Relaxed surfaces of SbRu15Ti16 (Fm-3m)

Miller indices refer to the conventional cell with roughly a = 12.2 Å. A slab's termination, or an adsorbate's site, needn't be the most stable one. Unless it was free, the lattice is the bulk crystal's, which may come from another functional.

A (111) slab (30 Ru, 2 Sb and 32 Ti atoms), relaxed in PBEsol with the first 24 atoms held:
64
Lattice="8.663 0 0 -4.3315 7.5024 0 0 0 27.9402" pbc="T T F"
Ti 0 5.002 11.673
Ti 2.184 1.261 11.763
Ti 6.479 1.261 11.763
Ti 4.332 4.981 11.763
Ru 0 0 12.655
Ru 4.332 0.002 12.654
Ru 2.167 3.75 12.654
Ru 6.496 3.75 12.654
Ti 0 2.409 13.507
Ti 4.332 2.501 13.517
Ti -2.245 6.298 13.507
Ti 2.245 6.298 13.507
Ru 2.166 1.25 14.423
Ru 6.497 1.25 14.423
Sb 0 5.002 14.423
Ru 4.332 5.002 14.423
Ti 0 0 15.33
Ti 4.332 0.092 15.34
Ti 2.245 3.705 15.34
Ti 6.418 3.705 15.34
Ru 0 2.499 16.193
Ru 4.332 2.501 16.192
Ru -2.167 6.253 16.193
Ru 2.167 6.253 16.193
Sb 0 0 7.193
Ru -2.158 3.756 7.637
Ru 2.158 3.756 7.637
Ru 0 7.493 7.637
Ti 4.332 2.501 8.256
Ti 0 2.603 8.317
Ti -2.077 6.201 8.317
Ti 2.077 6.201 8.317
Ru 2.119 1.223 9.142
Ru 6.544 1.223 9.142
Ru 4.332 5.056 9.142
Ru 0 5.002 9.164
Ti 0 0 10.041
Ti 4.332 0.036 9.972
Ti 2.197 3.733 9.972
Ti 6.466 3.733 9.972
Ru 0 2.503 10.892
Ru 4.332 2.501 10.874
Ru -2.164 6.251 10.892
Ru 2.164 6.251 10.892
Ti 2.153 1.243 17.11
Ti 6.51 1.243 17.11
Ti 4.332 5.016 17.11
Ti 0 5.002 17.201
Ru 0 0 17.952
Ru 4.332 0.01 17.97
Ru 2.174 3.746 17.97
Ru 6.489 3.746 17.97
Ti 0 2.498 18.93
Ti 4.332 2.501 18.907
Ti -2.168 6.253 18.93
Ti 2.168 6.253 18.93
Ru 2.164 1.249 19.616
Ru 6.499 1.249 19.616
Ru 0 5.002 19.635
Ru 4.332 5.004 19.616
Ti 0 0 20.443
Ti 4.332 0.019 20.439
Ti 2.182 3.742 20.439
Ti 6.481 3.742 20.439

A (111) slab (30 Ru, 2 Sb and 32 Ti atoms), relaxed in PBEsol with the first 28 atoms held:
64
Lattice="8.663 0 0 -4.3315 7.5024 0 0 0 28.8466" pbc="T T F"
Ti 0 5.002 11.673
Ti 2.184 1.261 11.763
Ti 6.479 1.261 11.763
Ti 4.332 4.981 11.763
Ru 0 0 12.655
Ru 4.332 0.002 12.654
Ru 2.167 3.75 12.654
Ru 6.496 3.75 12.654
Ti 0 2.409 13.507
Ti 4.332 2.501 13.517
Ti -2.245 6.298 13.507
Ti 2.245 6.298 13.507
Ru 2.166 1.25 14.423
Ru 6.497 1.25 14.423
Sb 0 5.002 14.423
Ru 4.332 5.002 14.423
Ti 0 0 15.33
Ti 4.332 0.092 15.34
Ti 2.245 3.705 15.34
Ti 6.418 3.705 15.34
Ru 0 2.499 16.193
Ru 4.332 2.501 16.192
Ru -2.167 6.253 16.193
Ru 2.167 6.253 16.193
Ti 2.148 1.24 17.083
Ti 6.515 1.24 17.083
Ti 4.332 5.023 17.083
Ti 0 5.002 17.173
Sb 8.615 0.028 7.266
Ru 2.185 3.74 7.72
Ti 4.36 2.484 8.301
Ti -0.01 2.644 8.347
Ti 2.036 6.189 8.347
Ti -2.076 6.2 8.367
Ru 2.148 1.2 9.146
Ru 4.366 5.042 9.146
Ru 6.489 1.255 9.18
Ru -0.047 5.029 9.223
Ti 4.329 0.031 9.904
Ti 6.47 3.738 9.904
Ti 2.192 3.736 10.007
Ti 8.655 0.005 10.089
Ru 0.004 2.5 10.88
Ru 4.339 2.496 10.855
Ru 2.168 6.249 10.88
Ru -2.17 6.254 10.884
Ru 8.661 0.001 17.935
Ru 2.176 3.745 17.95
Ru 4.333 0.009 17.955
Ru 6.49 3.746 17.955
Ti 0.005 2.493 18.849
Ti 2.175 6.252 18.849
Ti 4.333 2.5 18.922
Ti -2.165 6.252 18.955
Ru 2.218 1.215 19.628
Ru 4.388 4.974 19.628
Ru 6.446 1.28 19.668
Ru -0.056 5.034 19.678
Ti 4.295 0.044 20.513
Ti 2.195 3.734 20.517
Ti 6.441 3.76 20.513
Ti -4.319 7.495 20.525
Ru 0.027 2.506 21.109
Ru 2.175 6.226 21.109

A (110) slab (45 Ru, 3 Sb and 48 Ti atoms), relaxed in PBEsol with the first 32 atoms held:
96
Lattice="8.663 0 0 0 12.2514 0 0 0 25.6085" pbc="T T F"
Ti 4.332 4.538 11.682
Ti 0 4.607 11.743
Ti 0 7.644 11.743
Ti 4.332 7.713 11.682
Ru 2.167 0 11.763
Ru 6.496 0 11.763
Ti 4.332 1.519 11.779
Ti 0 1.588 11.841
Ru 2.166 3.063 11.761
Ru 6.497 3.063 11.761
Ru 2.164 6.126 11.76
Ru 6.499 6.126 11.76
Ru 2.166 9.189 11.761
Ru 6.497 9.189 11.761
Ti 0 10.664 11.841
Ti 4.332 10.733 11.779
Ru 0 0 13.927
Ru 4.332 0 13.927
Ti 2.184 1.519 13.927
Ti 6.479 1.519 13.927
Ru 0 3.063 13.927
Ru 4.332 3.061 13.927
Ti 2.086 4.538 13.927
Ti 6.577 4.538 13.927
Ru 0 6.126 13.927
Sb 4.332 6.126 13.927
Ti 2.086 7.713 13.927
Ti 6.577 7.713 13.927
Ru 0 9.189 13.927
Ru 4.332 9.191 13.927
Ti 2.184 10.733 13.927
Ti 6.479 10.733 13.927
Ti 0 1.631 7.303
Ti 0 10.62 7.303
Ti 4.332 1.514 7.389
Ti 0 4.61 7.41
Ti 4.332 4.599 7.413
Ti 0 7.641 7.41
Ti 4.332 7.653 7.413
Ti 4.332 10.737 7.389
Ru 2.15 0 7.643
Ru 6.513 0 7.643
Ru 2.157 3.081 7.582
Ru 6.506 3.081 7.582
Ru 2.165 6.126 7.588
Ru 6.498 6.126 7.588
Ru 2.157 9.17 7.582
Ru 6.506 9.17 7.582
Sb 0 0 9.542
Ru 4.332 0 9.617
Ti 2.24 1.594 9.573
Ti 6.423 1.594 9.573
Ru 0 3.075 9.607
Ru 4.332 3.066 9.596
Ti 2.156 4.609 9.552
Ti 6.507 4.609 9.552
Ru 0 6.126 9.62
Ru 4.332 6.126 9.591
Ti 2.156 7.643 9.552
Ti 6.507 7.643 9.552
Ru 0 9.176 9.607
Ru 4.332 9.185 9.596
Ti 2.24 10.657 9.573
Ti 6.423 10.657 9.573
Ru 2.155 0 16.078
Ru 6.508 0 16.078
Ti 0 1.512 16.128
Ti 4.332 1.529 16.084
Ru 2.162 3.054 16.082
Ru 6.501 3.054 16.082
Ti 0 4.586 16.137
Ru 2.176 6.126 16.074
Ru 6.487 6.126 16.074
Ti 0 7.665 16.137
Ru 2.162 9.197 16.082
Ru 6.501 9.197 16.082
Ti 0 10.74 16.128
Ti 4.332 10.722 16.084
Ti 4.332 4.543 16.198
Ti 4.332 7.708 16.198
Ru 4.332 0 18.067
Ru 0 2.998 18.123
Ru 4.332 3.081 18.113
Ru 0 6.126 18.078
Ru 4.332 6.126 18.119
Ru 4.332 9.171 18.113
Ru 0 9.253 18.123
Ti 2.26 1.558 18.218
Ti 6.403 1.558 18.218
Ti 2.26 10.693 18.218
Ti 6.403 10.693 18.218
Ti 2.14 4.6 18.283
Ti 6.523 4.6 18.283
Ti 2.14 7.651 18.283
Ti 6.523 7.651 18.283
Sb 0 0 18.879

A (331) slab (60 Ru, 4 Sb and 64 Ti atoms), relaxed in PBEsol with the first 56 atoms held:
128
Lattice="8.663 0 0 4.3315 18.8806 0 0 0 26.9759" pbc="T T F"
Ti 8.663 11.851 11.15
Ti 2.184 2.472 11.218
Ti 6.479 2.472 11.218
Ti 4.332 11.933 11.194
Ru 4.332 0.994 11.566
Ru 8.663 0.994 11.566
Ru 6.497 10.434 11.566
Ru 10.829 10.434 11.566
Ti 8.663 8.935 11.938
Ti 6.515 18.396 11.914
Ti 10.811 18.396 11.914
Ti 4.332 9.017 11.982
Ru 2.164 7.453 12.27
Ru 6.499 7.453 12.27
Ru 4.332 16.893 12.269
Ru 8.663 16.895 12.268
Ti 8.663 5.979 12.635
Ti 6.418 15.457 12.607
Ti 10.908 15.457 12.607
Ti 4.332 5.926 12.71
Ru 2.166 4.472 12.971
Ru 6.497 4.472 12.971
Ru 4.332 13.912 12.971
Sb 8.663 13.912 12.971
Ti 8.663 3.018 13.232
Ti 4.332 2.964 13.308
Ti 6.418 12.367 13.336
Ti 10.908 12.367 13.336
Ru 2.167 1.49 13.673
Ru 6.496 1.49 13.673
Ru 4.332 10.931 13.674
Ru 8.663 10.929 13.674
Ti 4.332 0.008 14.005
Ti 6.515 9.428 14.028
Ti 10.811 9.428 14.028
Ti 4.332 18.807 13.961
Ru 4.332 7.95 14.377
Ru 8.663 7.95 14.377
Ru 6.497 17.39 14.377
Ru 10.829 17.39 14.377
Ti 2.148 6.472 14.725
Ti 6.515 6.472 14.725
Ti 4.332 15.891 14.749
Ti 8.663 15.973 14.793
Ru 4.332 4.969 15.079
Ru 8.663 4.971 15.079
Ru 6.496 14.409 15.081
Ru 10.83 14.409 15.081
Ti 2.245 3.533 15.418
Ti 6.418 3.533 15.418
Ti 4.332 12.935 15.445
Ti 8.663 12.882 15.521
Ru 4.332 1.987 15.782
Sb 8.663 1.987 15.782
Ru 6.497 11.428 15.782
Ru 10.829 11.428 15.782
Sb 4.332 18.864 7.243
Ru 8.663 18.819 7.674
Ti 6.635 17.268 7.829
Ti 10.691 17.269 7.829
Ru 8.663 15.81 8.21
Ru 4.331 15.949 8.214
Ti 6.461 14.343 8.38
Ti 10.865 14.343 8.38
Ru 4.332 12.93 8.934
Ru 8.663 12.921 8.902
Ru 2.153 3.329 9.038
Ru 6.511 3.328 9.037
Ti 6.472 11.404 9.094
Ti 10.854 11.404 9.094
Ti 4.331 1.975 9.165
Ti 8.663 2.037 9.23
Ru 2.116 0.43 9.474
Ru 6.547 0.43 9.475
Ru 4.332 9.923 9.627
Ru 8.663 9.982 9.601
Sb 4.331 6.894 9.662
Ti 8.663 17.893 9.823
Ti 2.064 8.481 9.864
Ti 6.599 8.48 9.864
Ti 4.332 17.839 9.859
Ru 6.504 16.374 10.182
Ru 10.823 16.374 10.182
Ru 8.663 6.966 10.338
Ti 8.663 14.905 10.417
Ti 2.113 5.436 10.534
Ti 6.549 5.435 10.534
Ti 4.332 14.874 10.481
Ru 4.332 3.999 10.923
Ru 8.663 4.009 10.915
Ru 6.508 13.412 10.891
Ru 10.818 13.412 10.891
Ti 2.243 0.454 16.165
Ti 6.42 0.454 16.165
Ti 4.332 9.905 16.173
Ti 8.663 9.901 16.203
Ru 2.164 8.511 16.422
Ru 6.499 8.511 16.422
Ru 4.332 17.901 16.46
Ru 8.663 17.904 16.477
Ti 4.331 7.006 16.847
Ti 8.663 7.023 16.88
Ti 6.485 16.404 16.867
Ti 10.841 16.404 16.867
Ru 2.162 5.501 17.01
Ru 6.501 5.501 17.01
Ru 4.331 14.933 17.156
Ru 8.663 14.945 17.183
Ti 4.332 4.012 17.564
Ti 8.662 4.131 17.588
Ti 6.495 13.398 17.586
Ti 10.831 13.398 17.586
Ru 2.145 2.469 17.67
Ru 6.518 2.469 17.67
Ru 4.332 11.978 17.754
Ru 8.663 11.971 17.773
Ti 6.482 10.48 18.072
Ti 10.844 10.48 18.072
Ti 4.331 1.059 18.266
Ti 8.663 0.974 18.366
Ru 6.488 18.363 18.445
Ru 10.838 18.363 18.445
Ti 4.331 16.938 18.94
Ti 8.663 16.957 18.934
Ru 6.49 15.367 19.096
Ru 10.835 15.367 19.096
Ti 4.331 13.958 19.443
Ti 8.663 13.979 19.447

A (311) slab (45 Ru, 3 Sb and 48 Ti atoms), relaxed in PBEsol with the first 36 atoms held:
96
Lattice="8.663 0 0 -4.3315 14.366 0 0 0 26.6033" pbc="T T F"
Ru 0 3.917 11.423
Ru 4.332 3.918 11.421
Ru -2.167 11.1 11.42
Ru 2.167 11.1 11.42
Ti 0 1.317 11.902
Ti 4.332 1.402 11.865
Ti -2.184 8.494 11.871
Ti 2.184 8.494 11.871
Ru 2.166 5.877 12.344
Ru 6.497 5.877 12.344
Sb 0 13.06 12.344
Ru 4.332 13.06 12.344
Ti 2.148 3.259 12.818
Ti 6.515 3.259 12.818
Ti 0 10.352 12.823
Ti 4.332 10.437 12.786
Ru 2.164 0.654 13.268
Ru 6.499 0.654 13.268
Ru 0 7.836 13.268
Ru 4.332 7.837 13.266
Ti 4.332 5.176 13.644
Ti 0 5.202 13.733
Ti -2.245 12.383 13.78
Ti 2.245 12.383 13.78
Ru 0 2.612 14.191
Ru 4.332 2.612 14.191
Ru -2.166 9.795 14.191
Ru 2.166 9.795 14.191
Ti 0 0.022 14.649
Ti -2.086 7.207 14.602
Ti 2.086 7.207 14.602
Ti 4.332 0.048 14.738
Ru 2.164 4.57 15.114
Ru 6.499 4.57 15.114
Ru 0 11.753 15.116
Ru 4.332 11.754 15.115
Ti 4.332 12.961 7.463
Ru 4.332 10.396 8.068
Ti 2.269 0.542 8.294
Ti 6.394 0.542 8.294
Ti 4.332 7.939 8.318
Sb 0 5.806 8.379
Ru -2.27 12.511 8.757
Ru 2.27 12.511 8.757
Ru 4.332 5.245 8.907
Ti -2.075 9.809 9.075
Ti 2.075 9.809 9.075
Ti 0 2.691 9.204
Ti 4.332 2.731 9.172
Ru 0 0.095 9.528
Ru 4.332 0.099 9.588
Ru -2.18 7.296 9.63
Ru 2.18 7.296 9.63
Ti 0 11.766 9.811
Ti 2.181 4.646 10.005
Ti 6.482 4.646 10.005
Ti 4.332 11.719 10.079
Ru 2.149 2.012 10.448
Ru 6.514 2.012 10.448
Ru 4.332 9.136 10.546
Ru 0 9.212 10.524
Ti 4.332 6.537 10.937
Ti -2.257 13.744 10.924
Ti 2.257 13.744 10.924
Ti 0 6.613 11.026
Ti 4.332 9.236 15.549
Ti 2.174 1.952 15.587
Ti 6.489 1.952 15.587
Ti 0 9.15 15.604
Ru 0 6.486 16.011
Ru -2.179 13.704 16.01
Ru 2.179 13.704 16.01
Ti 0 3.845 16.435
Sb 4.332 6.673 16.413
Ti 4.332 3.847 16.602
Ti -2.169 11.044 16.574
Ti 2.169 11.044 16.574
Ru -2.104 8.369 16.867
Ru 2.104 8.369 16.867
Ru 0 1.206 16.965
Ru 4.332 1.22 16.964
Ti 2.015 5.714 17.471
Ti 6.648 5.714 17.471
Ti 0 12.98 17.469
Ti 4.332 12.994 17.504
Ru 4.332 10.405 17.631
Ru 0 10.305 17.705
Ru 2.08 3.108 17.768
Ru 6.583 3.108 17.768
Ti 0 7.837 18.248
Ti 2.245 0.56 18.27
Ti 6.418 0.56 18.27
Ru -2.133 12.479 18.547
Ru 2.133 12.479 18.547
Ru 0 5.236 18.583
Ti 0 2.586 19.009

A (210) slab (60 Ru, 4 Sb and 64 Ti atoms), relaxed in PBEsol with the first 52 atoms held:
128
Lattice="12.2514 0 0 -6.1257 13.6974 0 0 0 26.2654" pbc="T T F"
Ti -1.588 7.508 11.308
Ti 1.588 7.508 11.308
Ti 4.538 0.609 11.409
Ti 7.713 0.609 11.409
Ti 1.519 0.702 11.378
Ti 10.733 0.702 11.378
Ti 4.607 7.539 11.401
Ti 7.644 7.539 11.401
Ru 0 5.477 12.068
Ru 3.063 5.479 12.068
Ru 6.126 5.481 12.069
Ru 9.189 5.479 12.068
Ru -3.063 12.328 12.068
Ru 0 12.328 12.068
Ru 3.063 12.328 12.068
Ru 6.126 12.328 12.068
Ti -1.519 3.419 12.736
Ti 1.519 3.419 12.736
Ti -1.588 10.349 12.728
Ti 1.588 10.349 12.728
Ti 4.538 3.45 12.829
Ti 7.713 3.45 12.829
Ti 4.607 10.256 12.759
Ti 7.644 10.256 12.759
Ru 0 1.371 13.436
Ru 3.063 1.37 13.438
Ru 6.126 1.369 13.44
Ru 9.189 1.37 13.438
Ru -3.065 8.218 13.438
Sb 0 8.218 13.438
Ru 3.065 8.218 13.438
Ru 6.126 8.218 13.438
Ti -4.538 12.987 14.047
Ti 4.538 12.987 14.047
Ti -1.588 6.088 14.148
Ti 1.588 6.088 14.148
Ti 4.607 6.181 14.117
Ti 7.644 6.181 14.117
Ti -1.519 13.018 14.14
Ti 1.519 13.018 14.14
Ru 0 4.109 14.808
Ru 3.063 4.109 14.808
Ru 6.126 4.109 14.808
Ru 9.189 4.109 14.808
Ru -3.063 10.958 14.808
Ru 0 10.96 14.809
Ru 3.063 10.958 14.808
Ru 6.126 10.956 14.807
Ti 1.588 2.13 15.468
Ti 10.664 2.13 15.468
Ti 4.607 8.898 15.476
Ti 7.644 8.898 15.476
Ti -1.539 6.09 7.474
Ti 1.539 6.09 7.474
Sb 6.126 11.426 7.665
Ru 0 4.264 8.08
Ru 2.952 3.975 8.209
Ru 9.3 3.975 8.209
Ru -3.171 10.92 8.21
Ru 0 10.881 8.229
Ru 3.171 10.92 8.21
Ti 1.493 2.019 8.604
Ti 4.412 1.956 8.599
Ti 7.839 1.956 8.599
Ti 10.759 2.019 8.604
Ti -1.539 9.016 8.63
Ti 1.539 9.016 8.63
Ti 4.573 8.915 8.696
Ti 7.679 8.915 8.696
Ru -3.015 6.928 9.329
Ru 0 6.875 9.291
Ru 3.015 6.928 9.329
Ru 0 0.045 9.394
Ru 3.042 0.13 9.41
Ru 9.21 0.13 9.41
Ru 6.126 0.179 9.457
Ru 6.126 6.985 9.465
Ti 4.549 4.943 9.853
Ti 7.702 4.943 9.853
Ti -1.523 11.719 9.924
Ti 1.523 11.719 9.924
Ti -1.54 4.758 10.03
Ti 1.54 4.758 10.03
Ti -4.573 11.687 10.026
Ti 4.573 11.687 10.026
Sb 6.126 2.794 10.623
Ru 0 2.733 10.704
Ru 3.06 2.739 10.747
Ru 9.191 2.739 10.747
Ru -3.08 9.597 10.723
Ru 0 9.58 10.73
Ru 3.08 9.597 10.723
Ru 6.126 9.648 10.711
Ti 4.594 2.038 15.495
Ti 7.657 2.038 15.495
Ti -1.609 8.927 15.546
Ti 1.609 8.927 15.546
Ru -3.017 13.628 16.139
Ru 3.017 13.628 16.139
Ru 0 13.656 16.115
Ru 0 6.833 16.189
Ru 3.075 6.795 16.207
Ru 6.126 6.797 16.197
Ru 9.177 6.795 16.207
Sb 0 0.114 16.682
Ti 4.596 4.698 16.902
Ti 7.656 4.698 16.902
Ti -1.512 4.752 16.947
Ti 1.512 4.752 16.947
Ti -4.547 11.534 16.852
Ti 4.547 11.534 16.852
Ti -1.549 11.593 16.927
Ti 1.549 11.593 16.927
Ru 3.081 2.78 17.313
Ru 9.17 2.78 17.313
Ru 0 2.881 17.304
Ru 6.126 2.567 17.391
Ru -3.067 9.486 17.442
Ru 3.067 9.486 17.442
Ru 6.126 9.462 17.414
Ru 0 9.466 17.516
Ti 4.622 0.627 18.089
Ti 7.629 0.627 18.089
Ti 4.599 7.643 18.077
Ti 7.653 7.643 18.077
Ti -1.517 7.695 18.129
Ti 1.517 7.695 18.129
Ru 0 12.414 18.595
